Relaxed structures from a DFT study of a 5-layer stack of BN in Ab Ba Cb Ba Ab stacking; sites lettered from the bottom, anions in capitals

They can include metastable forms, forms that only their symmetry keeps from distorting, and reference structures, such as a clean host or a free molecule. Many lattices were held, and may come from another functional.

A free-standing sheet (5 B and 5 N atoms), relaxed in r2SCAN+rVV10:
10
Lattice="2.1632 -1.2489 0 2.1632 1.2489 0 0 0 27" pbc="T T F"
N 0 0 6.948
B 1.442 0 6.95
B 0 0 10.238
N 1.442 0 10.238
B 1.442 0 13.5
N 2.884 0 13.5
B 0 0 16.762
N 1.442 0 16.762
B 1.442 0 20.05
N 0 0 20.052

A free-standing sheet (5 B and 5 N atoms), relaxed in rev-vdW-DF2:
10
Lattice="2.1726 -1.2544 0 2.1726 1.2544 0 0 0 27" pbc="T T F"
N 0 0 6.951
B 1.448 0 6.953
B 0 0 10.24
N 1.448 0 10.241
B 1.448 0 13.5
N 2.897 0 13.5
B 0 0 16.76
N 1.448 0 16.759
N 0 0 20.049
B 1.448 0 20.047

A free-standing sheet (5 B and 5 N atoms), relaxed in optB86b-vdW:
10
Lattice="2.1739 -1.2551 0 2.1739 1.2551 0 0 0 27" pbc="T T F"
N 0 0 6.977
B 1.449 0 6.978
B 0 0 10.252
N 1.449 0 10.253
B 1.449 0 13.5
N 2.899 0 13.5
B 0 0 16.748
N 1.449 0 16.747
N 0 0 20.023
B 1.449 0 20.022

A free-standing sheet (5 B and 5 N atoms), relaxed in LDA:
10
Lattice="2.156 -1.2447 0 2.156 1.2447 0 0 0 27" pbc="T T F"
N 0 0 7.015
B 1.437 0 7.018
B 0 0 10.27
N 1.437 0 10.271
B 1.437 0 13.5
N 2.875 0 13.5
B 0 0 16.73
N 1.437 0 16.729
N 0 0 19.985
B 1.437 0 19.982
